Relaxed structures from a DFT study of these cases, among others:
- the reaction Ga* + 3 F* → Ga vacancy + GaF3(g) at a top Ga atom (originally bonded to 5 F) on GaF3(01-12) at its fivefold site
- the reaction Ga* + 3 F* + 3 CH4(g) → Ga vacancy + Ga(CH3)3(g) + 3 HF(g) at a top Ga atom (originally bonded to 5 F) on GaF3(01-12) at its fivefold site
- gaseous Ga(CH3)3
- the reaction Ga* + 3 F* + 3 Al(CH3)3(g) → Ga vacancy + Ga(CH3)3(g) + 3 AlF(CH3)2(g) at a top Ga atom (originally bonded to 5 F) on GaF3(01-12) at its fivefold site
- a top Ga atom (originally bonded to 5 F) carrying 2 CH3 (the surface has 2 F fewer) on GaF3(01-12) at its fivefold site
- the vacancy left by removing a top Ga atom (originally bonded to 5 F) and 3 F on GaF3(01-12) at its fivefold site
- the etch reaction GaF3(s) + 3 CH4(g) → Ga(CH3)3(g) + 3 HF(g) of bulk GaF3 (R-3c)
- the reaction Ga(CH3)2* + F* + CH4(g) → Ga(CH3)3* + HF(g) at a top Ga atom (originally bonded to 5 F) on GaF3(01-12) at its fivefold site

They can include metastable forms and reference structures, such as a clean host or a free molecule. Learned potentials proposed many of the starting structures, and made any amorphous part.

A slab (C3F141Ga48H9), relaxed in r2SCAN+rVV10 with the first 56 atoms held:
201
Lattice="14.2072 0 0 0.9766 14.1736 0 0 0 30" pbc="T T F"
F 6.819 0.623 6
F 13.922 0.623 6
F 3.511 4.167 6.001
F 10.614 4.166 6
F 7.306 7.71 6
F 14.411 7.71 6
F 3.999 11.253 6
F 11.103 11.253 6
F 2.131 0.551 7.268
F 9.235 0.551 7.268
F 4.355 1.89 7.332
F 11.459 1.89 7.331
F 5.927 4.095 7.269
F 13.031 4.095 7.268
F 1.047 5.433 7.332
F 8.151 5.433 7.331
F 2.62 7.638 7.269
F 9.723 7.638 7.268
F 4.843 8.977 7.332
F 11.947 8.977 7.331
F 6.415 11.182 7.269
F 13.519 11.181 7.269
F 1.536 12.52 7.332
F 8.639 12.52 7.331
Ga 0.254 0.226 7.605
Ga 7.357 0.226 7.605
Ga 4.05 3.77 7.606
Ga 11.153 3.77 7.605
Ga 0.742 7.313 7.606
Ga 7.846 7.313 7.605
Ga 4.538 10.857 7.606
Ga 11.642 10.857 7.605
Ga 3.792 0.278 8.02
Ga 10.896 0.278 8.02
Ga 0.484 3.821 8.02
Ga 7.588 3.821 8.02
Ga 4.28 7.365 8.02
Ga 11.384 7.365 8.02
Ga 0.973 10.908 8.02
Ga 8.076 10.908 8.02
F 7.137 2.047 8.249
F 14.241 2.047 8.249
F 2.252 3.317 8.225
F 9.355 3.317 8.225
F 3.829 5.591 8.25
F 10.933 5.591 8.249
F 6.048 6.86 8.226
F 13.151 6.86 8.225
F 7.626 9.134 8.249
F 14.729 9.134 8.25
F 2.74 10.403 8.226
F 9.844 10.403 8.225
F 4.318 12.678 8.249
F 11.421 12.678 8.249
F 6.536 13.947 8.225
F 13.639 13.947 8.225
F 11.691 3.415 9.447
F 4.571 3.448 9.47
F 1.234 7.034 9.522
F 8.314 7.023 9.51
F 5.073 10.531 9.462
F 12.174 10.535 9.454
F 1.761 14.077 9.467
F 8.859 14.067 9.46
F 3.416 0.88 9.712
F 10.523 0.876 9.711
F 7.204 4.417 9.707
F 14.319 4.398 9.715
F 3.949 7.991 9.706
F 10.997 7.964 9.704
F 7.699 11.495 9.715
F 14.783 11.569 9.681
F 9.57 4.399 10.827
F 11.932 5.761 10.833
F 13.341 7.973 10.799
F 1.541 9.366 10.774
F 2.964 11.543 10.833
F 10.053 11.515 10.84
F 5.77 0.889 10.851
F 12.884 0.863 10.885
F 1.007 2.229 10.912
F 8.121 2.229 10.853
F 2.474 4.407 10.874
F 4.833 5.786 10.911
F 5.309 12.878 10.873
F 12.4 12.874 10.859
F 6.264 7.977 10.999
F 8.598 9.316 10.955
Ga 0.483 0.45 11.219
Ga 7.575 0.464 11.206
Ga 4.274 4.01 11.224
Ga 11.383 4.003 11.18
Ga 4.755 11.1 11.201
Ga 11.856 11.088 11.2
Ga 8.083 7.535 11.321
Ga 0.931 7.602 11.353
Ga 1.203 11.073 11.397
Ga 4.035 0.475 11.474
Ga 11.128 0.462 11.474
Ga 0.719 4.03 11.486
Ga 7.831 4.002 11.461
Ga 11.655 7.547 11.469
Ga 4.493 7.569 11.472
Ga 8.313 11.105 11.479
F 2.23 0.048 11.841
F 9.319 0.054 11.836
F 10.847 2.287 11.825
F 6.017 3.575 11.822
F 13.116 3.582 11.846
F 2.741 7.125 11.827
F 9.848 7.066 11.779
F 11.35 9.393 11.823
F 6.496 10.702 11.841
F 13.611 10.718 11.82
F 8.012 12.94 11.828
F 3.745 2.294 11.856
F 0.424 5.818 11.864
F 7.523 5.807 11.855
F 4.222 9.404 11.86
F 0.962 12.905 11.856
F 11.002 4.619 12.941
F 0.098 1.028 13.028
F 7.191 1.113 12.976
F 3.9 4.627 13.016
F 0.628 8.295 12.959
F 4.376 11.75 12.978
F 11.481 11.785 12.961
F 7.78 8.068 13.142
F 4.571 0.123 13.242
F 11.659 0.103 13.244
F 1.232 3.609 13.244
F 8.381 3.629 13.207
F 12.217 7.157 13.202
F 1.801 10.767 13.169
F 8.881 10.833 13.225
F 4.953 7.243 13.309
F 10.22 8.362 14.002
F 2.473 0.981 14.426
F 12.004 2.399 14.37
F 6.304 4.553 14.403
F 8.707 5.957 14.4
F 6.772 11.718 14.411
F 13.918 11.852 14.368
F 9.582 1.039 14.46
F 4.866 2.421 14.508
F 5.429 9.531 14.507
F 9.151 13.12 14.473
Ga 11.548 4.166 14.613
F 12.482 9.673 14.604
Ga 4.992 11.322 14.639
Ga 12.088 11.417 14.633
Ga 7.764 0.732 14.664
Ga 0.679 0.767 14.722
Ga 4.506 4.23 14.686
F 13.362 4.529 14.71
F 1.529 5.934 14.695
Ga 8.587 7.795 14.858
Ga 1.464 11.29 14.896
F 2.016 13.085 14.892
Ga 8.118 4.244 15.041
Ga 11.665 7.738 15.016
Ga 4.286 0.655 15.089
Ga 11.377 0.711 15.071
Ga 1.054 4.284 15.062
Ga 5.07 7.694 15.102
Ga 8.575 11.356 15.075
F 9.924 3.643 15.324
F 11.23 5.801 15.32
F 3.304 10.875 15.291
F 6.132 0.252 15.391
F 13.25 0.329 15.436
F 7.601 2.387 15.429
F 8.125 9.547 15.358
F 10.435 10.982 15.39
F 4.806 12.971 15.447
F 0.604 2.43 15.495
F 2.897 3.777 15.465
F 4.479 5.893 15.507
F 6.815 7.366 15.537
F 11.959 13.045 15.488
H 14.056 7.969 15.772
F 9.833 7.679 16.219
C 13.155 7.603 16.258
F 4.037 8.34 16.33
F 0.855 10.456 16.288
H 13.2 6.522 16.418
F 3.856 1.176 16.699
F 11.084 1.327 16.68
F 7.749 4.777 16.662
F 8.186 11.928 16.682
F 0.658 4.573 16.889
H 2.492 6.835 17.225
H 12.941 8.152 17.175
H 1.616 8.181 17.955
Ga 14.518 6.036 18.112
C 1.878 7.129 18.073
H 12.171 5.14 18.305
C 12.951 5.391 19.024
H 2.45 7.009 18.993
H 13.204 4.487 19.579
H 12.561 6.134 19.718

A slab (C3F141Ga48H9), relaxed in r2SCAN+rVV10 with the first 56 atoms held:
201
Lattice="14.2072 0 0 0.9766 14.1736 0 0 0 30" pbc="T T F"
F 6.819 0.623 6
F 13.922 0.623 6
F 3.511 4.167 6.001
F 10.614 4.166 6
F 7.306 7.71 6
F 14.411 7.71 6
F 3.999 11.253 6
F 11.103 11.253 6
F 2.131 0.551 7.268
F 9.235 0.551 7.268
F 4.355 1.89 7.332
F 11.459 1.89 7.331
F 5.927 4.095 7.269
F 13.031 4.095 7.268
F 1.047 5.433 7.332
F 8.151 5.433 7.331
F 2.62 7.638 7.269
F 9.723 7.638 7.268
F 4.843 8.977 7.332
F 11.947 8.977 7.331
F 6.415 11.182 7.269
F 13.519 11.181 7.269
F 1.536 12.52 7.332
F 8.639 12.52 7.331
Ga 0.254 0.226 7.605
Ga 7.357 0.226 7.605
Ga 4.05 3.77 7.606
Ga 11.153 3.77 7.605
Ga 0.742 7.313 7.606
Ga 7.846 7.313 7.605
Ga 4.538 10.857 7.606
Ga 11.642 10.857 7.605
Ga 3.792 0.278 8.02
Ga 10.896 0.278 8.02
Ga 0.484 3.821 8.02
Ga 7.588 3.821 8.02
Ga 4.28 7.365 8.02
Ga 11.384 7.365 8.02
Ga 0.973 10.908 8.02
Ga 8.076 10.908 8.02
F 7.137 2.047 8.249
F 14.241 2.047 8.249
F 2.252 3.317 8.225
F 9.355 3.317 8.225
F 3.829 5.591 8.25
F 10.933 5.591 8.249
F 6.048 6.86 8.226
F 13.151 6.86 8.225
F 7.626 9.134 8.249
F 14.729 9.134 8.25
F 2.74 10.403 8.226
F 9.844 10.403 8.225
F 4.318 12.678 8.249
F 11.421 12.678 8.249
F 6.536 13.947 8.225
F 13.639 13.947 8.225
F 11.697 3.449 9.454
F 4.561 3.453 9.468
F 1.272 6.967 9.465
F 8.326 7.019 9.486
F 5.05 10.519 9.464
F 12.12 10.595 9.53
F 1.724 14.11 9.487
F 8.847 14.077 9.458
F 3.424 0.895 9.702
F 10.517 0.884 9.701
F 7.194 4.424 9.701
F 14.31 4.438 9.705
F 3.875 7.976 9.702
F 11.086 7.969 9.713
F 14.822 11.439 9.723
F 7.72 11.498 9.714
F 5.746 0.9 10.837
F 8.101 2.25 10.848
F 9.559 4.438 10.818
F 11.966 5.78 10.844
F 12.873 0.939 10.895
F 1.013 2.242 10.9
F 2.453 4.432 10.872
F 4.798 5.789 10.881
F 6.25 7.978 10.889
F 8.603 9.31 10.942
F 2.943 11.485 10.869
F 5.292 12.869 10.867
F 12.383 12.874 10.924
F 13.432 7.97 11.022
F 1.52 9.255 11.005
F 10.067 11.539 10.959
Ga 7.552 0.472 11.206
Ga 4.264 4 11.22
Ga 11.36 4.023 11.193
Ga 0.997 7.496 11.216
Ga 4.755 11.095 11.211
Ga 0.445 0.464 11.284
Ga 8.06 7.546 11.291
Ga 0.702 3.995 11.444
Ga 4.516 7.569 11.434
Ga 11.863 11.112 11.388
Ga 4.021 0.471 11.474
Ga 11.109 0.482 11.462
Ga 7.825 4.014 11.461
Ga 11.611 7.538 11.496
Ga 1.2 11.097 11.503
Ga 8.312 11.113 11.485
F 9.815 7.008 11.705
F 2.222 0.044 11.775
F 9.289 0.077 11.817
F 3.713 2.306 11.848
F 10.801 2.33 11.78
F 6.003 3.589 11.817
F 7.485 5.822 11.828
F 2.72 7.095 11.841
F 11.327 9.35 11.817
F 13.638 10.612 11.839
F 6.491 10.659 11.797
F 7.969 12.949 11.816
F 15.032 12.919 11.75
F 13.12 3.623 11.858
F 0.446 5.827 11.863
F 4.218 9.37 11.857
F 7.139 1.148 12.951
F 3.884 4.655 13
F 11.009 4.686 12.95
F 4.391 11.698 12.982
F 0.215 1.093 13.089
F 7.642 8.058 13.091
F 4.523 0.132 13.243
F 11.651 0.175 13.179
F 1.255 3.747 13.242
F 8.396 3.697 13.21
F 12.208 7.149 13.22
F 1.751 10.646 13.219
F 8.825 10.801 13.217
F 11.665 11.628 13.195
F 4.945 7.232 13.252
H 14.345 8.648 13.604
H 1.882 8.2 13.722
H 0.611 6.91 13.772
F 10.054 8.276 13.818
F 2.168 13.016 13.839
C 0.865 7.94 14.004
F 11.885 2.474 14.246
F 9.517 1.199 14.344
F 6.302 4.608 14.322
F 6.752 11.734 14.298
F 4.906 2.427 14.413
F 13.995 11.912 14.41
F 9.104 13.156 14.443
F 8.667 6.026 14.474
F 12.273 9.469 14.46
Ga 7.757 0.772 14.63
F 2.47 0.956 14.581
Ga 11.517 4.215 14.645
Ga 4.537 4.203 14.652
F 5.382 9.55 14.662
Ga 5.007 11.386 14.672
Ga 0.707 0.405 14.807
F 13.368 4.406 14.79
Ga 8.496 7.861 14.803
Ga 1.541 11.593 14.938
Ga 11.302 0.77 15.003
Ga 4.972 7.693 15.05
Ga 11.52 7.834 14.954
Ga 4.299 0.695 15.122
Ga 1.005 3.948 15.077
Ga 8.07 4.276 15.059
Ga 12.178 11.349 15.132
Ga 8.537 11.392 15.056
F 13.138 0.35 15.278
F 2.889 3.692 15.342
F 11.351 5.916 15.298
F 8.01 9.544 15.347
F 11.684 13.233 15.32
F 6.142 0.286 15.375
F 7.564 2.439 15.41
F 9.892 3.809 15.397
F 10.273 10.893 15.356
F 3.34 11.02 15.355
F 4.449 5.855 15.48
F 6.697 7.39 15.536
F 4.871 13.03 15.505
F 0.595 2.257 15.608
F 3.484 8.197 15.806
F 1.172 5.505 15.867
F 1.022 10.154 15.929
Ga 0.781 8.087 15.952
F 12.946 7.71 16.099
F 9.941 7.845 16.105
F 1.765 13.135 16.124
F 11.07 1.541 16.564
F 7.593 4.822 16.648
F 7.964 11.928 16.623
F 4.019 1.366 16.71
C 12.644 11.107 17.008
H 12.864 10.068 17.25
H 13.5 11.725 17.277
H 11.781 11.431 17.589
C 1.137 7.818 17.816
H 2.169 7.506 17.955
H 14.673 7.049 18.193
H 0.964 8.752 18.35

A slab (C3F141Ga48H9), relaxed in r2SCAN+rVV10 with the first 56 atoms held:
201
Lattice="14.2072 0 0 0.9766 14.1736 0 0 0 30" pbc="T T F"
F 6.819 0.623 6
F 13.922 0.623 6
F 3.511 4.167 6.001
F 10.614 4.166 6
F 7.306 7.71 6
F 14.411 7.71 6
F 3.999 11.253 6
F 11.103 11.253 6
F 2.131 0.551 7.268
F 9.235 0.551 7.268
F 4.355 1.89 7.332
F 11.459 1.89 7.331
F 5.927 4.095 7.269
F 13.031 4.095 7.268
F 1.047 5.433 7.332
F 8.151 5.433 7.331
F 2.62 7.638 7.269
F 9.723 7.638 7.268
F 4.843 8.977 7.332
F 11.947 8.977 7.331
F 6.415 11.182 7.269
F 13.519 11.181 7.269
F 1.536 12.52 7.332
F 8.639 12.52 7.331
Ga 0.254 0.226 7.605
Ga 7.357 0.226 7.605
Ga 4.05 3.77 7.606
Ga 11.153 3.77 7.605
Ga 0.742 7.313 7.606
Ga 7.846 7.313 7.605
Ga 4.538 10.857 7.606
Ga 11.642 10.857 7.605
Ga 3.792 0.278 8.02
Ga 10.896 0.278 8.02
Ga 0.484 3.821 8.02
Ga 7.588 3.821 8.02
Ga 4.28 7.365 8.02
Ga 11.384 7.365 8.02
Ga 0.973 10.908 8.02
Ga 8.076 10.908 8.02
F 7.137 2.047 8.249
F 14.241 2.047 8.249
F 2.252 3.317 8.225
F 9.355 3.317 8.225
F 3.829 5.591 8.25
F 10.933 5.591 8.249
F 6.048 6.86 8.226
F 13.151 6.86 8.225
F 7.626 9.134 8.249
F 14.729 9.134 8.25
F 2.74 10.403 8.226
F 9.844 10.403 8.225
F 4.318 12.678 8.249
F 11.421 12.678 8.249
F 6.536 13.947 8.225
F 13.639 13.947 8.225
F 4.582 3.445 9.461
F 11.692 3.419 9.451
F 1.228 7.026 9.522
F 8.319 7.012 9.497
F 5.071 10.537 9.466
F 12.163 10.534 9.459
F 1.756 14.097 9.47
F 8.86 14.069 9.461
F 3.423 0.886 9.711
F 10.525 0.873 9.713
F 7.209 4.416 9.708
F 14.288 4.425 9.695
F 3.923 7.99 9.7
F 10.987 7.959 9.701
F 7.711 11.496 9.716
F 14.82 11.519 9.712
F 2.473 4.414 10.847
F 9.575 4.402 10.832
F 13.326 7.955 10.815
F 1.536 9.353 10.822
F 2.971 11.552 10.844
F 5.775 0.898 10.854
F 12.877 0.892 10.892
F 1.009 2.246 10.896
F 8.126 2.231 10.856
F 4.834 5.789 10.892
F 11.934 5.757 10.862
F 6.25 7.968 10.945
F 10.058 11.503 10.863
F 5.316 12.884 10.88
F 12.389 12.864 10.878
F 8.6 9.306 10.963
Ga 0.474 0.456 11.233
Ga 7.575 0.462 11.208
Ga 4.279 4.015 11.206
Ga 11.381 3.991 11.187
Ga 4.749 11.107 11.213
Ga 11.868 11.077 11.217
Ga 8.06 7.531 11.294
Ga 0.932 7.609 11.339
Ga 0.712 4.034 11.431
Ga 4.035 0.479 11.475
Ga 11.131 0.456 11.477
Ga 7.835 3.999 11.462
Ga 11.632 7.543 11.461
Ga 4.486 7.575 11.459
Ga 1.227 11.078 11.492
Ga 8.312 11.103 11.481
F 2.23 0.068 11.84
F 9.318 0.054 11.836
F 3.742 2.31 11.844
F 10.841 2.287 11.831
F 6.021 3.58 11.825
F 13.126 3.582 11.848
F 7.518 5.803 11.85
F 9.826 7.043 11.755
F 2.74 7.107 11.829
F 11.34 9.371 11.822
F 6.5 10.691 11.827
F 13.604 10.694 11.829
F 0.913 12.936 11.829
F 8.014 12.939 11.833
F 0.433 5.802 11.865
F 4.227 9.398 11.857
F 0.146 1.105 13.032
F 7.208 1.121 12.977
F 11.015 4.62 12.956
F 3.91 4.651 12.99
F 0.606 8.161 12.993
F 4.404 11.739 12.994
F 11.467 11.691 13.006
F 7.663 8.057 13.104
F 11.656 0.069 13.232
F 4.579 0.152 13.237
F 1.297 3.699 13.222
F 8.414 3.651 13.211
F 12.168 7.192 13.248
F 1.793 10.781 13.204
F 8.858 10.822 13.236
F 4.935 7.252 13.301
F 10.062 8.369 13.878
F 4.944 2.436 14.437
F 11.967 2.361 14.358
F 6.344 4.604 14.373
F 8.737 5.989 14.411
F 6.767 11.727 14.387
F 2.077 12.972 14.401
F 2.486 1.007 14.492
F 9.595 1.05 14.464
F 5.428 9.522 14.536
F 13.805 11.619 14.505
F 9.157 13.114 14.48
Ga 11.567 4.134 14.615
Ga 4.559 4.22 14.64
Ga 0.71 0.541 14.684
Ga 7.791 0.741 14.662
F 13.394 4.396 14.661
F 12.272 9.475 14.69
Ga 12.03 11.335 14.702
Ga 4.994 11.359 14.674
Ga 8.486 7.82 14.796
Ga 1.038 4.007 15.031
Ga 8.132 4.257 15.042
Ga 11.467 7.725 14.958
Ga 11.394 0.647 15.072
Ga 4.316 0.694 15.094
Ga 5.032 7.713 15.097
Ga 8.533 11.371 15.071
H 1.7 8.552 15.156
Ga 1.475 11.161 15.199
F 2.907 3.71 15.323
F 11.373 5.835 15.287
F 13.251 0.226 15.368
F 6.17 0.273 15.393
F 7.63 2.415 15.418
F 9.952 3.716 15.373
F 4.438 5.872 15.445
F 8.081 9.541 15.374
F 10.372 10.929 15.427
F 0.586 2.285 15.542
F 6.779 7.345 15.537
H 14.301 9.101 15.532
F 3.463 10.933 15.501
F 11.863 13.022 15.47
F 4.867 13.052 15.454
C 1.152 9.303 15.716
F 1.109 5.455 15.981
F 9.887 7.724 16.115
F 3.967 8.25 16.347
F 12.652 7.649 16.368
F 7.754 4.82 16.649
F 1.215 12.186 16.645
F 3.983 1.342 16.681
F 11.121 1.306 16.667
F 8.14 11.91 16.687
H 1.505 9.253 16.755
H 13.367 11.195 17.12
H 11.787 10.316 17.293
Ga 13.743 8.737 17.6
C 12.808 10.429 17.666
H 0.968 6.717 17.91
C 14.716 7.421 18.601
H 12.736 10.786 18.694
H 1.283 7.91 19.193
H 14.043 6.886 19.272
